Relaxed structures from a DFT study of these cases:
- MoO2Cl2 adsorbed on a full inhibitor layer of (dimethylamino)trimethylsilane (bound by SiMe3(NMe2) + H* → SiC3H9* + C2H7N; 3.0 per nm²), less one molecule per cell, on hydroxylated monoclinic ZrO2(-111), with 4.5 bridging OH per nm²
- the reaction O-H* + MoO2Cl2 → O-MoO2Cl* + HCl at a full inhibitor layer of (dimethylamino)trimethylsilane (bound by SiMe3(NMe2) + H* → SiC3H9* + C2H7N; 3.0 per nm²), less one molecule per cell, on hydroxylated monoclinic ZrO2(-111), with 4.5 bridging OH per nm²
- the reaction O-[C3H9Si]* + MoO2Cl2 → O-MoO2Cl* + [C3H9Si]Cl at a full inhibitor layer of (dimethylamino)trimethylsilane (bound by SiMe3(NMe2) + H* → SiC3H9* + C2H7N; 3.0 per nm²), less one molecule per cell, on hydroxylated monoclinic ZrO2(-111), with 4.5 bridging OH per nm²
- the reaction O-H* + MoO2Cl2 → O-MoO2Cl* + HCl at a full inhibitor layer of (dimethylamino)trimethylsilane (bound by SiMe3(NMe2) + H* → SiC3H9* + C2H7N; 3.0 per nm²) on hydroxylated monoclinic ZrO2(-111), with 4.5 bridging OH per nm²
- the reaction O-[C3H9Si]* + MoO2Cl2 → O-MoO2Cl* + [C3H9Si]Cl at a full inhibitor layer of (dimethylamino)trimethylsilane (bound by SiMe3(NMe2) + H* → SiC3H9* + C2H7N; 3.0 per nm²) on hydroxylated monoclinic ZrO2(-111), with 4.5 bridging OH per nm²
- MoO2Cl2 adsorbed on a full inhibitor layer of (dimethylamino)trimethylsilane (bound by SiMe3(NMe2) + H* → SiC3H9* + C2H7N; 3.0 per nm²) on hydroxylated monoclinic ZrO2(-111), with 4.5 bridging OH per nm²

They can include metastable forms and reference structures, such as a clean host or a free molecule. Learned potentials proposed many of the starting structures, and made any amorphous part.

A slab (C12ClH43MoO80Si4Zr36), relaxed in r2SCAN+rVV10 with the first 45 atoms held:
177
Lattice="11.9703 0 0 -4.9808 11.1149 0 0 0 30" pbc="T T F"
H 0.136 2.003 6.001
H 6.455 5.707 6.001
H 0.808 9.414 6
H 7.439 2.711 6.131
H 1.79 6.416 6.131
H -3.862 10.115 6.135
O -0.314 2.757 6.399
O 6.005 6.461 6.4
O 0.357 10.167 6.4
O 7.946 3.331 6.665
O 2.297 7.037 6.664
O -3.355 10.739 6.665
O 10.665 0.424 7.316
O 5.014 4.129 7.315
O -0.636 7.834 7.316
O 4.149 0.677 7.63
O 8.146 0.699 7.563
Zr 9.684 2.355 7.648
O -1.501 4.382 7.631
O 2.496 4.404 7.561
Zr 4.033 6.059 7.648
O -3.155 8.109 7.562
O 4.819 8.087 7.63
Zr -1.617 9.764 7.648
Zr 3.741 2.632 8.046
Zr -1.91 6.337 8.046
Zr 4.411 10.042 8.046
Zr 6.226 0.108 8.101
Zr 0.575 3.813 8.1
Zr 6.894 7.518 8.101
O 1.751 2.014 8.175
O 8.07 5.719 8.178
O 2.42 9.424 8.178
Zr 0.501 0.4 8.405
Zr 6.821 4.106 8.405
Zr 1.17 7.811 8.405
O 5.89 2.14 8.743
O 0.24 5.845 8.743
O 6.559 9.55 8.743
O -0.659 2.231 9.026
O 5.661 5.936 9.027
O 0.01 9.641 9.027
O 8.57 3.07 9.241
O 2.919 6.775 9.241
O -2.731 10.48 9.241
O 3.808 3.018 9.995
O -1.854 6.752 9.983
O 4.477 10.455 9.981
O 6.683 0.215 10.313
O 1.037 3.889 10.31
O 7.349 7.585 10.299
O 0.25 0.323 10.543
O 6.574 4.02 10.543
O 0.905 7.729 10.542
Zr -0.104 5.748 10.849
Zr 6.239 9.438 10.849
Zr 5.535 2.036 10.869
O 4.23 0.467 11.014
O -1.415 4.17 10.963
O 4.918 7.885 11.012
Zr -0.267 2.327 11.117
Zr 6.04 6.043 11.146
Zr 8.631 3.571 11.244
Zr 0.412 9.749 11.163
Zr 2.96 7.295 11.267
Zr -2.68 10.929 11.291
O 4.098 5.447 11.419
O 9.75 1.749 11.461
O -1.528 9.126 11.479
Zr 8.423 0.132 11.571
Zr 2.799 3.879 11.584
Zr -2.89 7.577 11.598
O 1.822 1.857 11.884
O 8.089 5.586 11.9
O 2.468 9.313 11.862
O 7.31 1.994 12.138
O 1.658 5.695 12.059
O -4.016 9.382 12.061
O -1.205 6.514 12.446
O 5.219 10.333 12.441
O 4.606 2.949 12.486
O -0.147 2.934 13.102
O 0.524 10.431 13.125
O 6.11 6.544 13.181
O 8.985 3.684 13.422
O 3.36 7.356 13.385
O -2.401 10.977 13.489
O 8.163 0.1 13.715
O 2.478 3.812 13.694
O -3.183 7.51 13.743
O 0.813 7.634 13.872
Zr 1.597 1.77 13.991
Zr 7.849 5.518 14.047
Zr 7.826 2.088 14.227
Zr 2.147 9.197 14.153
O 0.211 0.263 14.301
Zr 2.074 5.869 14.252
O 6.629 3.863 14.368
Zr -1.085 7.039 14.379
Zr 5.246 10.718 14.384
Zr 4.544 3.418 14.472
Zr -3.597 9.533 14.512
Zr -1.181 3.649 14.621
O 0.17 5.277 14.737
Zr 5.009 7.314 14.698
O 6.425 8.932 14.669
Zr -0.531 10.845 14.774
O 3.405 1.726 14.918
O 4.114 5.359 14.901
O 9.733 1.779 14.973
O -1.503 9.007 14.972
O 5.947 1.527 15.084
O -2.328 5.425 15.109
O 4.031 9.181 15.067
O 0.481 2.68 15.645
O 1.078 9.928 15.594
O 6.746 6.305 15.719
O 2.463 7.12 15.913
H 0.354 2.014 16.327
O -3.489 10.148 16.461
O 4.853 3.263 16.743
H 4.197 10.718 16.71
H -0.427 7.736 16.788
H 10.847 0.282 16.904
O 4.53 0.483 16.947
H 9.566 3.978 16.911
Mo 5.673 1.768 17.027
O 7.623 1.894 16.99
H -0.267 5.953 17.008
H -2.944 7.902 17.174
H 2.362 1.846 17.331
H 4.67 7.56 17.327
H 5.94 8.799 17.349
C 9.86 0.157 17.365
Si 6.935 6.528 17.351
C 0.018 6.934 17.392
H -0.922 3.208 17.548
H -2.634 6.194 17.474
Si 1.875 7.134 17.452
C 9.976 3.344 17.706
C 8.678 7.027 17.723
C 5.653 7.824 17.742
H 1.895 9.566 17.739
H 2.35 4.727 17.836
Si 9.023 1.739 17.902
H -0.853 9.471 17.903
Si -3.128 10.572 18.012
H 7.253 4.193 18.115
C 1.889 1.332 18.168
H 5.016 10.615 18.222
H 0.878 1.734 18.305
H 5.595 4.702 18.433
C 6.629 5.037 18.416
C 2.56 5.657 18.375
H -0.429 7.045 18.382
C 2.238 8.73 18.354
H 3.641 5.714 18.511
H 9.876 3.942 18.616
H 3.292 8.872 18.59
C -1.545 9.803 18.672
H -3.171 7.231 18.789
H 5.48 7.926 18.816
H 2.445 1.605 19.07
Cl 5.686 1.776 19.338
H 1.677 8.747 19.294
H -1.78 8.951 19.312
C -4.369 10.061 19.329
H -1.015 10.538 19.284
H 6.626 10.54 19.267
H 6.917 5.298 19.44
H 2.107 5.573 19.367
H 7.457 8.985 19.403
C 8.776 1.537 19.735
H 8.243 0.625 20.005
H 9.793 1.458 20.142
H 8.289 2.383 20.217
H -3.914 10.387 20.272

A slab (C12H44O78Si4Zr36), relaxed in r2SCAN+rVV10 with the first 45 atoms held:
174
Lattice="11.9703 0 0 -4.9808 11.1149 0 0 0 27.5" pbc="T T F"
H 0.136 2.003 6.001
H 6.455 5.707 6.001
H 0.808 9.414 6
H 7.439 2.711 6.131
H 1.79 6.416 6.131
H -3.862 10.115 6.135
O -0.314 2.757 6.399
O 6.005 6.461 6.4
O 0.357 10.167 6.4
O 7.946 3.331 6.665
O 2.297 7.037 6.664
O -3.355 10.739 6.665
O 10.665 0.424 7.316
O 5.014 4.129 7.315
O -0.636 7.834 7.316
O 4.149 0.677 7.63
O 8.146 0.699 7.563
Zr 9.684 2.355 7.648
O -1.501 4.382 7.631
O 2.496 4.404 7.561
Zr 4.033 6.059 7.648
O -3.155 8.109 7.562
O 4.819 8.087 7.63
Zr -1.617 9.764 7.647
Zr 3.741 2.632 8.046
Zr -1.91 6.337 8.046
Zr 4.411 10.042 8.046
Zr 6.226 0.108 8.101
Zr 0.575 3.813 8.1
Zr 6.894 7.518 8.101
O 1.751 2.014 8.175
O 8.07 5.719 8.178
O 2.42 9.424 8.178
Zr 0.501 0.4 8.405
Zr 6.821 4.106 8.405
Zr 1.17 7.811 8.405
O 5.89 2.14 8.743
O 0.24 5.845 8.743
O 6.559 9.55 8.743
O -0.659 2.231 9.026
O 5.661 5.936 9.027
O 0.01 9.641 9.027
O 8.57 3.07 9.241
O 2.919 6.775 9.241
O -2.731 10.48 9.241
O 3.79 3.026 9.983
O -1.865 6.711 9.992
O 4.474 10.428 9.991
O 6.68 0.173 10.31
O 1.024 3.886 10.298
O 7.354 7.599 10.32
O 0.251 0.312 10.545
O 6.57 4.028 10.534
O 0.912 7.731 10.541
Zr 5.553 2.036 10.85
Zr -0.099 5.733 10.852
Zr 6.224 9.438 10.862
O 4.913 7.879 11.034
O 4.251 0.474 11.05
Zr -0.255 2.323 11.134
O -1.405 4.163 11.057
Zr 6.051 6.036 11.132
Zr 0.396 9.737 11.156
Zr 8.618 3.531 11.274
Zr 2.957 7.252 11.278
Zr -2.68 10.963 11.26
O 9.764 1.718 11.441
O 4.102 5.46 11.425
O -1.571 9.141 11.398
Zr 8.426 0.156 11.584
Zr 2.768 3.892 11.587
Zr -2.873 7.569 11.603
O 1.817 1.879 11.889
O 8.109 5.549 11.912
O 2.461 9.275 11.911
O 7.304 1.981 12.06
O 1.642 5.698 12.057
O -4.002 9.398 12.126
O 4.577 3.018 12.411
O -1.109 6.635 12.45
O 5.206 10.293 12.466
O -0.147 2.849 13.132
O 6.157 6.59 13.149
O 0.421 10.151 13.173
O -2.323 11.062 13.406
O 8.935 3.597 13.475
O 3.282 7.329 13.478
O 8.128 0.056 13.7
O 2.477 3.791 13.707
O -3.194 7.459 13.72
Zr 1.57 1.766 14.055
Zr 7.869 5.459 14.063
Zr 2.169 9.176 14.054
O 0.217 0.222 14.182
O 5.692 1.456 14.419
Zr 7.69 2.003 14.405
Zr 4.589 3.322 14.365
Zr 2.085 5.78 14.449
Zr -1.088 6.976 14.411
O 0.907 7.609 14.366
Zr -3.54 9.521 14.351
Zr 5.242 10.724 14.411
O 6.62 3.861 14.477
Zr -1.229 3.565 14.619
O 0.103 5.169 14.613
Zr 5.089 7.293 14.661
Zr -0.646 10.998 14.706
O 6.504 8.974 14.843
O 4.213 5.361 14.888
O -1.498 8.949 14.883
O 9.826 1.637 14.961
O 3.36 1.814 15.078
O -2.354 5.388 15.149
O 3.994 9.123 15.087
O 0.409 2.625 15.733
O 6.762 6.319 15.703
O 1.1 10.175 15.734
O -2.845 10.763 16.007
H 1.61 10.93 16.089
H 0.162 1.892 16.307
O 7.501 1.559 16.386
O 2.155 6.131 16.414
H -0.818 7.046 17.079
H 5.246 11.062 17.132
H 6.36 3.549 17.187
H 4.747 4.303 17.24
H 4.178 7.125 17.236
H -0.725 5.279 17.298
Si 6.457 6.055 17.308
H 3.791 10.07 17.353
H 10.217 2.862 17.538
H 5.452 8.336 17.546
H 4.292 1.444 17.628
H 2.754 2.3 17.588
C 5.769 4.352 17.631
Si -2.61 10.947 17.625
C -0.411 6.24 17.705
C 5.138 7.306 17.738
H 1.653 8.833 17.733
H -0.602 9.502 17.748
C 4.35 10.92 17.748
Si 8.271 1.344 17.811
H 8.879 6.024 17.777
Si 1.447 6.377 17.863
C 3.265 1.432 18.008
H 8.807 3.763 18.112
C 9.352 2.822 18.209
H -2.034 8.593 18.209
H 0.13 0.72 18.312
C 7.995 6.414 18.284
C -1.549 9.566 18.29
H 7.13 10.07 18.291
H 8.122 7.494 18.383
C 1.81 8.09 18.52
C -4.243 10.952 18.531
H 5.705 4.163 18.707
H -0.892 6.367 18.679
H 4.712 10.648 18.743
H 1.691 4.082 18.756
H 4.908 7.237 18.806
H 6.402 0.183 18.932
H 2.825 8.206 18.899
H 3.326 1.554 19.094
H 3.116 5.047 19.137
C 2.026 5.074 19.07
C 7.002 1.071 19.156
H 9.746 2.773 19.228
H 6.319 1.915 19.259
H 7.962 5.988 19.29
H 1.12 8.324 19.336
H -1.316 9.737 19.345
H -4.067 10.95 19.611
H 7.484 0.903 20.123
H 1.632 5.259 20.072

A slab (C12Cl2H44MoO80Si4Zr36), relaxed in r2SCAN+rVV10 with the first 45 atoms held:
179
Lattice="11.9703 0 0 -4.9808 11.1149 0 0 0 30" pbc="T T F"
H 0.136 2.003 6.001
H 6.455 5.707 6.001
H 0.808 9.414 6
H 7.439 2.711 6.131
H 1.79 6.416 6.131
H -3.862 10.115 6.135
O -0.314 2.757 6.399
O 6.005 6.461 6.4
O 0.357 10.167 6.4
O 7.946 3.331 6.665
O 2.297 7.037 6.664
O -3.355 10.739 6.665
O 10.665 0.424 7.316
O 5.014 4.129 7.315
O -0.636 7.834 7.316
O 4.149 0.677 7.63
O 8.146 0.699 7.563
Zr 9.684 2.355 7.648
O -1.501 4.382 7.631
O 2.496 4.404 7.561
Zr 4.033 6.059 7.648
O -3.155 8.109 7.562
O 4.819 8.087 7.63
Zr -1.617 9.764 7.648
Zr 3.741 2.632 8.046
Zr -1.91 6.337 8.046
Zr 4.411 10.042 8.046
Zr 6.226 0.108 8.101
Zr 0.575 3.813 8.1
Zr 6.894 7.518 8.101
O 1.751 2.014 8.175
O 8.07 5.719 8.178
O 2.42 9.424 8.178
Zr 0.501 0.4 8.405
Zr 6.821 4.106 8.405
Zr 1.17 7.811 8.405
O 5.89 2.14 8.743
O 0.24 5.845 8.743
O 6.559 9.55 8.743
O -0.659 2.231 9.026
O 5.661 5.936 9.027
O 0.01 9.641 9.027
O 8.57 3.07 9.241
O 2.919 6.775 9.241
O -2.731 10.48 9.241
O 3.791 3.009 9.988
O -1.859 6.711 9.989
O 4.461 10.419 9.996
O 6.679 0.175 10.315
O 1.024 3.881 10.299
O 7.346 7.596 10.316
O 0.253 0.312 10.543
O 6.569 4.019 10.538
O 0.916 7.729 10.537
Zr 5.559 2.032 10.859
Zr -0.096 5.731 10.856
Zr 6.203 9.451 10.88
O 4.252 0.471 11.082
Zr -0.258 2.323 11.128
O -1.401 4.172 11.078
Zr 6.06 6.029 11.131
O 4.916 7.877 11.084
Zr 0.41 9.732 11.131
Zr 8.615 3.529 11.276
Zr 2.959 7.236 11.275
Zr -2.678 10.95 11.263
O 9.754 1.734 11.412
O 4.098 5.446 11.4
O -1.566 9.144 11.39
Zr 8.445 0.162 11.614
Zr 2.776 3.884 11.588
Zr -2.872 7.566 11.579
O 1.809 1.863 11.892
O 8.128 5.554 11.895
O 2.475 9.265 11.908
O 7.304 1.978 12.078
O 1.642 5.687 12.055
O -4.001 9.391 12.111
O 4.568 3.002 12.435
O -1.087 6.685 12.447
O 5.237 10.374 12.474
O -0.191 2.785 13.14
O 6.133 6.473 13.145
O 0.424 10.113 13.151
O 8.915 3.617 13.486
O 3.25 7.295 13.486
O -2.367 11.024 13.46
O 8.111 0.045 13.732
O 2.465 3.764 13.707
O -3.182 7.447 13.7
Zr 1.535 1.763 14.038
Zr 2.187 9.147 14.046
Zr 7.85 5.44 14.058
Zr -3.597 9.439 14.331
O 0.283 0.17 14.401
O 5.679 1.449 14.427
Zr 4.554 3.293 14.398
Zr -1.098 6.995 14.409
Zr 7.691 2.012 14.451
O 6.592 3.845 14.487
O 0.052 5.19 14.505
Zr 2.052 5.741 14.469
O 0.897 7.605 14.463
Zr 5.217 10.72 14.502
Zr -1.245 3.572 14.634
Zr 5.069 7.272 14.638
O 6.417 8.867 14.564
Zr -0.583 10.983 14.645
O 9.785 1.665 14.928
O 4.18 5.32 14.884
O -1.584 9.046 14.983
O 3.295 1.722 15.136
O 3.962 9.102 15.097
O -2.354 5.418 15.158
O 0.445 2.7 15.666
O 6.77 6.322 15.677
O 1.122 10.136 15.691
H 1.652 10.845 16.093
O 7.465 1.651 16.45
H 0.489 2.202 16.5
O 2.03 5.818 16.456
O -3.741 9.577 16.609
O 5.732 10.685 16.685
H 4.69 4.336 17.058
H 4.03 6.91 17.098
H 3.374 0.247 17.163
H 6.301 3.567 17.181
H 5.153 8.298 17.17
Si 6.38 6.069 17.265
H 5.099 0.675 17.425
H 10.378 1.912 17.361
H -0.882 5.863 17.373
H -1.432 8.424 17.407
H 3.574 10.037 17.395
H -0.54 4.134 17.488
C 5.668 4.376 17.549
C 4.973 7.281 17.53
H 0.332 8.463 17.494
H 2.416 3.069 17.583
Mo 7.155 10.507 17.659
O 0.797 0.964 17.835
C 4.15 0.441 17.913
C -0.329 5.108 17.932
Si 1.526 5.361 17.944
Si 8.04 1.319 17.956
H 8.661 5.667 18.058
C -0.582 8.496 18.091
C 9.695 2.145 18.175
H 9.517 3.225 18.182
H 8.279 7.382 18.172
H 2.016 10.204 18.177
C 3.044 10.575 18.179
C 7.874 6.379 18.323
H 3.815 1.341 18.434
C 2.289 3.728 18.446
H 5.495 4.204 18.613
H 4.758 7.398 18.593
H -0.603 7.648 18.774
H 3.263 3.861 18.918
H -0.738 5.084 18.947
H 2.029 7.653 18.863
Si -0.756 10.075 19.034
H 10.181 1.896 19.122
H 3.489 10.299 19.138
H 1.643 3.202 19.154
C 2.018 6.63 19.241
H 5.954 1.866 19.309
C 7.031 2.017 19.377
H 7.651 6.26 19.387
H 7.217 3.084 19.51
H 3.015 6.409 19.628
Cl 6.203 9.683 19.579
Cl -2.697 9.979 19.84
H 1.33 6.591 20.09
H 7.378 1.516 20.286
H 1.381 10.212 20.303
C 0.318 10.218 20.542
H 5.075 0.02 21.09
H 0.114 9.371 21.202

A slab (C9ClH35MoO80Si3Zr36), relaxed in r2SCAN+rVV10 with the first 45 atoms held:
165
Lattice="11.9703 0 0 -4.9808 11.1149 0 0 0 30" pbc="T T F"
H 0.136 2.003 6.001
H 6.455 5.707 6.001
H 0.808 9.414 6
H 7.439 2.711 6.131
H 1.79 6.416 6.131
H -3.862 10.115 6.135
O -0.314 2.757 6.399
O 6.005 6.461 6.4
O 0.357 10.167 6.4
O 7.946 3.331 6.665
O 2.297 7.037 6.664
O -3.355 10.739 6.665
O 10.665 0.424 7.316
O 5.014 4.129 7.315
O -0.636 7.834 7.316
O 4.149 0.677 7.63
O 8.146 0.699 7.563
Zr 9.684 2.355 7.648
O -1.501 4.382 7.631
O 2.496 4.404 7.561
Zr 4.033 6.059 7.648
O -3.155 8.109 7.562
O 4.819 8.087 7.63
Zr -1.617 9.764 7.648
Zr 3.741 2.632 8.046
Zr -1.91 6.337 8.046
Zr 4.411 10.042 8.046
Zr 6.226 0.108 8.101
Zr 0.575 3.813 8.1
Zr 6.894 7.518 8.101
O 1.751 2.014 8.175
O 8.07 5.719 8.178
O 2.42 9.424 8.178
Zr 0.501 0.4 8.405
Zr 6.821 4.106 8.405
Zr 1.17 7.811 8.405
O 5.89 2.14 8.743
O 0.24 5.845 8.743
O 6.559 9.55 8.743
O -0.659 2.231 9.026
O 5.661 5.936 9.027
O 0.01 9.641 9.027
O 8.57 3.07 9.241
O 2.919 6.775 9.241
O -2.731 10.48 9.241
O 3.794 3.018 9.987
O -1.855 6.718 9.988
O 4.464 10.425 9.999
O 6.682 0.175 10.312
O 1.025 3.887 10.301
O 7.348 7.598 10.316
O 0.252 0.313 10.543
O 6.566 4.02 10.539
O 0.917 7.729 10.54
Zr 5.56 2.032 10.858
Zr -0.097 5.732 10.862
Zr 6.201 9.452 10.879
O 4.25 0.471 11.056
Zr -0.259 2.326 11.127
O -1.405 4.171 11.06
Zr 6.059 6.032 11.131
O 4.914 7.88 11.063
Zr 0.413 9.734 11.13
Zr 8.614 3.53 11.276
Zr 2.961 7.243 11.274
Zr -2.674 10.958 11.255
O 9.757 1.733 11.42
O 4.1 5.449 11.412
O -1.56 9.144 11.409
Zr 8.445 0.162 11.618
Zr 2.778 3.884 11.587
Zr -2.866 7.557 11.58
O 1.806 1.87 11.883
O 8.12 5.555 11.893
O 2.479 9.271 11.905
O 7.303 1.976 12.072
O 1.645 5.691 12.064
O -3.997 9.392 12.104
O 4.555 2.978 12.441
O -1.107 6.649 12.455
O 5.235 10.362 12.489
O -0.181 2.817 13.135
O 6.14 6.515 13.141
O 0.461 10.18 13.139
O -2.361 11.051 13.44
O 8.916 3.619 13.478
O 3.27 7.326 13.478
O 8.115 0.054 13.743
O 2.47 3.766 13.709
O -3.186 7.442 13.707
Zr 1.544 1.777 14.036
Zr 2.196 9.167 14.048
Zr 7.844 5.444 14.057
O 0.885 7.628 14.339
Zr -3.581 9.45 14.28
O 0.283 0.185 14.38
Zr 7.694 2.034 14.44
Zr 4.549 3.297 14.404
O 6.571 3.864 14.422
Zr 2.058 5.772 14.437
Zr -1.102 7.003 14.429
O 5.69 1.465 14.462
Zr 5.228 10.728 14.515
Zr -1.241 3.575 14.635
O 0.062 5.211 14.564
Zr 5.073 7.287 14.64
O 6.437 8.879 14.606
Zr -0.581 10.996 14.628
O 9.8 1.663 14.914
O 4.164 5.336 14.867
O -1.561 9.059 14.907
O 3.967 9.118 15.121
O 3.299 1.709 15.158
O -2.368 5.393 15.157
O 0.464 2.724 15.648
O 6.727 6.284 15.692
O 1.073 10.108 15.727
H 1.597 10.754 16.223
O 7.509 1.869 16.448
O 2.067 6.075 16.414
H 0.6 2.316 16.519
O -3.587 9.699 16.515
H -0.283 8.001 16.784
O 5.793 10.741 16.756
H -1.164 6.411 16.883
H 5.924 3.562 17.147
H 4.41 4.536 17.085
H 4.093 7.166 17.202
H 5.383 8.39 17.25
H 10.513 2.004 17.305
Si 6.321 6.033 17.278
C -0.456 7.093 17.373
H 3.499 10.271 17.445
C 5.395 4.433 17.547
C 5.086 7.401 17.612
Mo -4.648 10.612 17.568
H 9.686 3.51 17.746
O 0.98 1.061 17.774
Si 1.17 6.237 17.773
Si 8.147 1.617 17.935
H 0.163 3.967 17.913
C 9.819 2.453 18.012
H 8.564 5.385 18.07
H 8.357 7.134 18.106
C 7.858 6.183 18.31
H -0.97 7.419 18.281
C 3.184 10.891 18.286
C 0.834 4.566 18.527
H 1.761 3.999 18.648
H 5.235 4.251 18.612
H 2.176 10.58 18.582
H 4.92 7.514 18.685
H 2.381 8.235 18.661
H 10.273 2.434 19.006
C 2.032 7.281 19.058
H 3.845 10.656 19.126
H 6.092 2.063 19.3
C 7.147 2.345 19.339
H 7.21 3.432 19.394
H 7.641 6.135 19.38
H 0.373 4.668 19.514
H 2.889 6.759 19.49
Cl 7.106 9.641 19.606
H 1.335 7.492 19.874
H 7.558 1.946 20.272

A slab (C9Cl2H36MoO80Si3Zr36), relaxed in r2SCAN+rVV10 with the first 45 atoms held:
167
Lattice="11.9703 0 0 -4.9808 11.1149 0 0 0 27.5" pbc="T T F"
H 0.136 2.003 6.001
H 6.455 5.707 6.001
H 0.808 9.414 6
H 7.439 2.711 6.131
H 1.79 6.416 6.131
H -3.862 10.115 6.135
O -0.314 2.757 6.399
O 6.005 6.461 6.4
O 0.357 10.167 6.4
O 7.946 3.331 6.665
O 2.297 7.037 6.664
O -3.355 10.739 6.665
O 10.665 0.424 7.316
O 5.014 4.129 7.315
O -0.636 7.834 7.316
O 4.149 0.677 7.63
O 8.146 0.699 7.563
Zr 9.684 2.355 7.648
O -1.501 4.382 7.631
O 2.496 4.404 7.561
Zr 4.033 6.059 7.648
O -3.155 8.109 7.562
O 4.819 8.087 7.63
Zr -1.617 9.764 7.647
Zr 3.741 2.632 8.046
Zr -1.91 6.337 8.046
Zr 4.411 10.042 8.046
Zr 6.226 0.108 8.101
Zr 0.575 3.813 8.1
Zr 6.894 7.518 8.101
O 1.751 2.014 8.175
O 8.07 5.719 8.178
O 2.42 9.424 8.178
Zr 0.501 0.4 8.405
Zr 6.821 4.106 8.405
Zr 1.17 7.811 8.405
O 5.89 2.14 8.743
O 0.24 5.845 8.743
O 6.559 9.55 8.743
O -0.659 2.231 9.026
O 5.661 5.936 9.027
O 0.01 9.641 9.027
O 8.57 3.07 9.241
O 2.919 6.775 9.241
O -2.731 10.48 9.241
O 3.794 3.026 9.984
O -1.854 6.729 9.984
O 4.476 10.438 9.99
O 6.677 0.181 10.308
O 1.028 3.885 10.297
O 7.355 7.605 10.313
O 0.255 0.313 10.542
O 6.562 4.025 10.535
O 0.911 7.729 10.544
Zr 5.554 2.036 10.856
Zr -0.097 5.731 10.857
Zr 6.217 9.444 10.856
O 4.244 0.468 11.041
O -1.41 4.167 11.028
O 4.914 7.881 11.025
Zr -0.262 2.329 11.127
Zr 6.052 6.037 11.135
Zr 0.406 9.741 11.159
Zr 8.612 3.54 11.272
Zr 2.961 7.247 11.267
Zr -2.67 10.963 11.268
O 9.762 1.733 11.437
O 4.109 5.444 11.428
O -1.558 9.143 11.439
Zr 8.427 0.173 11.591
Zr 2.775 3.879 11.587
Zr -2.869 7.557 11.582
O 1.805 1.869 11.888
O 8.106 5.561 11.891
O 2.49 9.28 11.87
O 7.3 1.986 12.053
O 1.647 5.687 12.058
O -3.999 9.404 12.12
O 4.537 2.944 12.443
O -1.138 6.595 12.449
O 5.236 10.334 12.461
O -0.148 2.888 13.122
O 6.152 6.602 13.141
O 0.491 10.232 13.159
O 3.301 7.319 13.444
O 8.937 3.628 13.465
O -2.331 11.079 13.48
O 8.134 0.075 13.706
O 2.477 3.791 13.71
O -3.193 7.455 13.698
Zr 1.554 1.799 14.044
Zr 2.216 9.162 14.009
Zr 7.856 5.466 14.054
O 0.872 7.622 14.174
O 0.266 0.215 14.331
O 6.561 3.901 14.298
Zr -3.555 9.473 14.293
Zr 7.719 2.065 14.414
Zr 4.558 3.321 14.403
Zr 2.073 5.807 14.404
Zr -1.093 7.009 14.411
Zr 5.245 10.728 14.413
O 5.719 1.503 14.579
Zr -1.23 3.584 14.63
O 0.11 5.219 14.661
Zr 5.085 7.282 14.666
Zr -0.556 11.031 14.728
O 6.486 8.947 14.786
O 9.861 1.642 14.863
O 4.185 5.338 14.902
O -1.57 9.023 14.884
O -2.35 5.403 15.136
O 4.015 9.106 15.052
O 3.286 1.769 15.168
O 1.215 10.074 15.645
O 0.428 2.695 15.699
O 6.755 6.311 15.695
O 2.224 6.491 16.298
O 7.761 2.31 16.392
H 0.331 2.124 16.476
H 1.128 9.712 16.531
O -3.476 10.082 16.536
H -0.52 8.025 16.749
H -4.406 10.223 16.763
H 3.683 10.527 16.829
H -0.921 6.266 16.889
O -1.014 10.739 16.887
H 10.238 0.27 16.966
H 6.241 3.757 17.349
Si 6.555 6.216 17.341
C -0.398 7.112 17.348
H 4.399 7.553 17.316
C 9.273 0.075 17.448
H 4.691 4.633 17.434
H 5.817 8.603 17.508
Si 1.401 6.707 17.694
Si 8.365 1.684 17.779
C 5.725 4.614 17.793
H 8.931 5.772 17.791
C 5.4 7.627 17.764
H 10.301 3.267 17.862
H 8.566 7.49 17.935
H 2.441 8.969 18.027
Mo -2.352 10.99 17.973
H 1.097 4.294 18.134
C 8.195 6.486 18.161
H -0.934 7.313 18.279
Cl 0.463 0.853 18.372
H 4.513 10.653 18.374
H 6.254 0.609 18.465
C 9.527 2.924 18.558
C 1.487 5.144 18.703
C 2.07 8.164 18.669
H 5.221 7.625 18.843
Cl 3.43 1.801 18.907
H 8.98 3.805 18.902
H 5.694 4.464 18.875
C 6.984 1.26 18.956
H 2.521 4.906 18.968
H 8.134 6.388 19.248
O -2.205 9.841 19.175
H 6.445 2.14 19.307
H 2.9 7.882 19.32
H 1.284 8.58 19.306
H 10.047 2.496 19.419
H 0.914 5.219 19.631
H 7.369 0.728 19.83
